Relaxed point defects in BeZnO2 (Pca21)

Each is one defect in a periodic cell, named by the atoms that it adds and removes. Nearby atoms may have rearranged, and its site needn't be the most stable one. Unless it was free, the lattice is the bulk crystal's, which may come from another functional.

F in place of one O atom (Be32FO63Zn32, charge +1), loosely relaxed in r2SCAN:
128
Lattice="0 5.9969 -9.5732 0 5.9969 9.5732 10.0078 5.9969 0" pbc="T T T"
O 1.858 6.929 -7.916
O 9.344 11.065 -7.922
F 4.627 8.446 -7.633
O 7.108 9.548 -7.634
Zn 1.143 5.209 -7.184
Be 8.703 9.746 -7.182
O 6.193 8.067 -5.559
O 1.199 8.063 -5.544
O 3.699 9.926 -5.548
O 8.695 9.931 -5.546
O 1.453 5.42 -5.227
O 3.952 6.588 -5.229
O 6.453 11.418 -5.215
O 8.955 12.576 -5.219
Zn 0.489 3.742 -4.792
Be 3.048 5.238 -4.764
Be 0.55 6.75 -4.782
Be 5.564 6.746 -4.78
Zn 2.988 8.258 -4.779
Zn 8.007 8.256 -4.784
Zn 5.504 9.748 -4.784
Be 8.062 11.248 -4.778
O 3.15 5.073 -3.13
O 0.651 6.931 -3.138
O 5.652 6.934 -3.141
O 3.138 11.049 -3.134
O 8.16 11.064 -3.134
O 5.651 12.926 -3.125
O 0.397 3.554 -2.845
O 2.897 8.436 -2.841
O 7.897 8.44 -2.845
O 0.389 9.547 -2.846
O 5.396 9.556 -2.846
O 7.897 14.435 -2.846
Zn 1.315 5.238 -2.397
Zn 3.832 6.767 -2.384
Be 1.312 8.245 -2.395
Be 6.317 8.249 -2.395
Be 3.816 9.74 -2.393
Be 8.821 9.746 -2.397
Zn 1.307 11.222 -2.389
Zn 6.34 11.228 -2.393
Zn 3.811 12.736 -2.433
Zn 8.832 12.759 -2.399
Be 6.326 14.246 -2.407
Be 8.817 15.741 -2.398
O 1.316 2.063 -0.752
O 1.315 8.059 -0.756
O 6.315 8.058 -0.758
O 3.819 9.93 -0.756
O 8.82 9.93 -0.759
O 8.818 15.926 -0.757
O 3.805 3.939 -0.744
O 6.322 14.063 -0.747
O 1.056 5.422 -0.429
O 6.058 5.417 -0.426
O 3.56 6.571 -0.421
O 8.562 6.576 -0.432
O 1.056 11.415 -0.422
O 6.066 11.418 -0.428
O 3.558 12.565 -0.42
O 8.562 12.575 -0.429
Zn 4.488 14.227 -0.206
Zn 1.99 3.747 -0.014
Be 4.46 5.254 0.011
Be 1.953 6.75 0.009
Be 6.958 6.75 0.006
Zn 4.518 8.252 -0.01
Zn 9.514 8.252 -0.011
Zn 2.016 9.734 -0.015
Zn 7.02 9.733 -0.015
Be 4.47 11.23 0
Be 9.456 11.243 -0.001
Be 1.941 12.741 0.003
Be 6.965 12.74 0.005
Zn 9.523 14.249 -0.013
Zn 7.024 15.745 -0.016
Be 9.454 17.242 0.002
O 4.379 11.045 1.649
O 9.356 11.056 1.647
O 4.364 5.052 1.666
O 1.858 6.926 1.658
O 6.861 6.929 1.654
O 6.858 12.928 1.658
O 2.122 3.557 1.942
O 4.616 8.432 1.942
O 9.628 8.441 1.939
O 7.118 9.546 1.936
O 2.116 9.554 1.94
O 9.616 14.437 1.94
Be 1.186 2.252 2.398
Be 3.609 3.874 2.434
Zn 1.156 5.244 2.391
Zn 6.201 5.247 2.401
Zn 3.678 6.775 2.4
Zn 8.685 6.773 2.393
Be 1.193 8.246 2.391
Be 6.197 8.244 2.391
Be 3.698 9.724 2.391
Be 8.695 9.738 2.389
Zn 6.204 11.219 2.396
Zn 3.578 12.599 2.448
Zn 8.715 12.748 2.387
Be 6.339 14.225 2.427
O 1.192 8.061 4.03
O 6.193 8.061 4.033
O 3.696 9.936 4.031
O 8.696 9.93 4.027
O 1.448 5.414 4.35
O 3.946 6.573 4.364
O 6.452 11.418 4.355
O 8.951 12.576 4.354
Zn 0.484 3.74 4.78
Be 3.044 5.249 4.801
Be 0.552 6.748 4.795
Be 5.557 6.75 4.797
Zn 2.99 8.257 4.778
Zn 7.995 8.254 4.776
Zn 5.497 9.738 4.781
Be 8.06 11.242 4.794
O 0.653 6.927 6.442
O 8.154 11.062 6.439
O 2.901 8.438 6.736
O 5.393 9.556 6.736
Be 1.312 8.245 7.178
Be 3.811 9.758 7.164
Zn 6.332 11.237 7.175
Zn 8.829 12.758 7.176

F in place of one O atom (Be32FO63Zn32, charge +1), relaxed in HSE06:
128
Lattice="0 5.9969 -9.5732 0 5.9969 9.5732 10.0078 5.9969 0" pbc="T T T"
O 1.849 6.931 -7.923
O 9.361 11.059 -7.917
O 4.609 8.444 -7.619
O 7.12 9.546 -7.626
Zn 1.183 5.229 -7.186
Zn 3.68 6.757 -7.183
Be 6.192 8.247 -7.187
Be 8.699 9.744 -7.183
O 1.211 8.043 -5.552
O 6.192 8.053 -5.55
O 3.69 9.939 -5.534
O 8.697 9.931 -5.544
O 1.453 5.415 -5.214
O 3.96 6.568 -5.215
O 6.451 11.415 -5.216
O 8.961 12.578 -5.214
Zn 0.485 3.759 -4.788
Be 3.058 5.246 -4.777
Be 0.561 6.727 -4.778
Be 5.562 6.74 -4.778
Zn 3.01 8.238 -4.783
Zn 7.976 8.265 -4.79
Zn 5.518 9.725 -4.793
Be 8.06 11.246 -4.782
O 3.152 5.062 -3.13
O 0.654 6.933 -3.132
O 5.657 6.929 -3.134
O 3.152 11.067 -3.138
O 8.161 11.06 -3.14
O 5.656 12.926 -3.135
O 0.393 3.553 -2.838
O 2.893 8.444 -2.836
O 7.896 8.44 -2.842
O 0.403 9.565 -2.837
O 5.393 9.554 -2.844
O 7.899 14.446 -2.848
Zn 1.326 5.235 -2.386
Zn 3.831 6.759 -2.396
Be 1.323 8.24 -2.384
Be 6.313 8.245 -2.395
Be 3.819 9.74 -2.388
Be 8.815 9.744 -2.398
Zn 1.33 11.237 -2.365
Zn 6.335 11.23 -2.392
Zn 3.839 12.773 -2.375
Zn 8.824 12.763 -2.406
Be 6.315 14.247 -2.398
Be 8.81 15.749 -2.387
O 1.305 2.048 -0.765
O 3.826 3.933 -0.758
O 1.314 8.059 -0.753
O 6.319 8.059 -0.76
O 3.812 9.935 -0.76
O 8.813 9.931 -0.763
O 6.32 14.059 -0.763
O 8.823 15.93 -0.759
O 1.054 5.409 -0.394
O 6.055 5.42 -0.425
O 3.554 6.577 -0.425
O 8.559 6.576 -0.42
O 1.052 11.411 -0.42
O 6.053 11.417 -0.428
O 3.553 12.575 -0.423
O 8.556 12.577 -0.437
Zn 2.035 3.706 -0.042
Be 4.455 5.248 0.009
Be 6.951 6.747 0.009
Be 1.962 6.759 -0.004
Zn 4.521 8.257 -0.011
Zn 9.514 8.256 -0.004
Zn 2.02 9.738 0.006
Zn 7.012 9.739 -0.006
Be 4.449 11.244 0.009
Be 9.422 11.246 -0.014
Be 1.949 12.738 0.011
Be 6.948 12.745 0.001
Zn 4.529 14.247 0.001
Zn 9.517 14.251 -0.006
Zn 7.021 15.737 -0.006
Be 9.452 17.24 0.015
O 9.314 11.066 1.644
O 6.843 12.929 1.646
O 4.353 5.064 1.658
O 1.855 6.932 1.667
O 6.853 6.932 1.653
O 4.351 11.059 1.653
O 2.114 3.556 1.947
O 4.613 8.442 1.943
O 7.114 9.546 1.949
O 9.623 8.448 1.952
O 2.111 9.543 1.954
O 9.62 14.431 1.95
Zn 1.161 5.207 2.134
Be 1.193 2.241 2.383
Be 3.702 3.751 2.39
Zn 6.194 5.229 2.382
Zn 3.699 6.767 2.381
Zn 8.684 6.76 2.384
Be 6.192 8.247 2.386
Be 1.186 8.252 2.396
Be 3.693 9.745 2.391
Be 8.683 9.74 2.386
Zn 6.18 11.227 2.384
Zn 8.661 12.771 2.386
O 1.186 8.05 4.039
O 6.177 8.059 4.024
O 3.691 9.931 4.03
O 8.699 9.936 4.028
F 1.455 5.424 4.364
O 3.949 6.573 4.361
O 6.462 11.415 4.355
O 8.961 12.575 4.358
Zn 0.395 3.579 4.819
Be 3.217 5.235 4.843
Be 5.568 6.75 4.798
Be 0.46 6.877 4.836
Zn 7.957 8.235 4.777
Zn 2.996 8.266 4.791
Zn 5.491 9.746 4.78
Be 8.053 11.247 4.8
O 0.645 6.922 6.429
O 8.164 11.064 6.438
O 2.888 8.439 6.739
O 5.396 9.553 6.731
Be 1.311 8.247 7.177
Be 3.819 9.746 7.177
Zn 6.327 11.23 7.181
Zn 8.81 12.76 7.196

F in place of one O atom (Be32FO63Zn32, atomic moments summing to 0.6 μB), relaxed in HSE06:
128
Lattice="0 5.9969 -9.5732 0 5.9969 9.5732 10.0078 5.9969 0" pbc="T T T"
O 1.846 6.903 -7.935
O 9.365 11.047 -7.93
O 4.624 8.439 -7.611
O 7.121 9.547 -7.635
Zn 3.674 6.759 -7.181
Be 6.202 8.243 -7.184
Be 8.697 9.738 -7.188
O 1.206 7.998 -5.572
O 8.688 9.927 -5.55
O 6.196 8.059 -5.544
O 3.688 9.965 -5.529
O 1.46 5.407 -5.218
O 3.947 6.587 -5.211
O 6.459 11.413 -5.212
O 8.958 12.559 -5.218
Zn 0.472 3.776 -4.78
Be 3.063 5.251 -4.78
Be 0.561 6.726 -4.791
Be 5.547 6.751 -4.779
Zn 2.976 8.27 -4.79
Zn 7.987 8.252 -4.795
Zn 5.508 9.728 -4.788
Be 8.058 11.238 -4.784
O 3.155 5.068 -3.133
O 0.657 6.934 -3.147
O 5.647 6.934 -3.133
O 3.202 11.076 -3.1
O 8.158 11.058 -3.142
O 5.674 12.933 -3.13
O 0.394 9.561 -2.912
O 0.388 3.562 -2.833
O 7.889 8.439 -2.846
O 2.895 8.453 -2.834
O 5.401 9.549 -2.835
O 7.901 14.444 -2.843
Zn 1.327 5.24 -2.395
Zn 3.819 6.767 -2.39
Be 6.312 8.243 -2.392
Be 1.311 8.255 -2.416
Be 3.831 9.742 -2.374
Be 8.811 9.743 -2.402
Zn 1.329 11.227 -2.42
Zn 6.334 11.231 -2.393
Zn 3.852 12.791 -2.366
Zn 8.832 12.761 -2.414
Be 6.324 14.25 -2.394
Be 8.823 15.747 -2.419
O 1.311 2.06 -0.756
O 3.825 3.936 -0.765
O 1.305 8.056 -0.766
O 6.313 8.051 -0.757
O 8.802 9.923 -0.777
O 6.317 14.064 -0.757
O 8.833 15.93 -0.776
O 3.823 9.925 -0.744
O 1.06 11.409 -0.451
O 8.547 12.576 -0.452
O 1.036 5.412 -0.425
O 6.056 5.418 -0.429
O 3.54 6.568 -0.416
O 8.557 6.57 -0.418
O 6.054 11.42 -0.427
O 3.56 12.575 -0.416
Zn 2.023 3.738 -0.031
Be 4.453 5.244 0.008
Be 1.93 6.734 0.016
Be 6.95 6.743 0.012
Zn 4.516 8.241 0.006
Zn 9.518 8.257 -0.008
Zn 2.015 9.732 -0.012
Zn 7.008 9.737 -0.012
Be 4.453 11.242 0.015
Be 9.422 11.24 -0.02
Be 1.949 12.738 0.002
Be 6.95 12.748 0.004
Zn 9.514 14.245 -0.014
Zn 4.521 14.259 0.013
Zn 7.031 15.74 -0.015
Be 9.465 17.236 -0.002
O 9.266 11.044 1.599
O 4.358 5.055 1.651
O 1.813 6.878 1.683
O 6.853 6.92 1.654
O 4.35 11.052 1.656
O 6.858 12.929 1.651
O 2.148 3.506 1.911
O 9.614 8.439 1.944
O 2.114 9.521 1.94
O 7.085 9.531 1.934
O 9.615 14.43 1.942
O 4.601 8.417 1.956
Zn 1.099 5.127 2.341
Be 1.198 2.224 2.376
Be 3.7 3.746 2.387
Zn 6.184 5.225 2.391
Zn 3.656 6.739 2.391
Zn 8.689 6.752 2.381
Be 1.178 8.23 2.395
Be 6.184 8.231 2.391
Be 3.693 9.732 2.391
Be 8.657 9.734 2.378
Zn 1.187 11.206 2.385
Zn 6.184 11.228 2.385
Zn 8.692 12.747 2.388
O 1.179 8.099 4.045
O 6.198 8.057 4.027
O 3.699 9.935 4.027
O 8.615 9.925 4.019
O 4 6.598 4.37
O 6.45 11.436 4.357
O 8.982 12.572 4.369
F 1.633 5.672 4.552
Zn 0.439 3.692 4.667
Be 5.585 6.759 4.796
Zn 7.988 8.229 4.781
Zn 3 8.266 4.783
Zn 5.506 9.743 4.768
Be 8.046 11.243 4.8
Be 3.232 5.278 4.873
Be 0.497 6.896 4.859
O 8.146 11.065 6.437
O 0.622 6.958 6.467
O 2.888 8.444 6.735
O 5.394 9.549 6.723
Be 1.307 8.259 7.193
Be 3.818 9.749 7.174
Zn 6.316 11.23 7.174
Zn 8.802 12.757 7.197
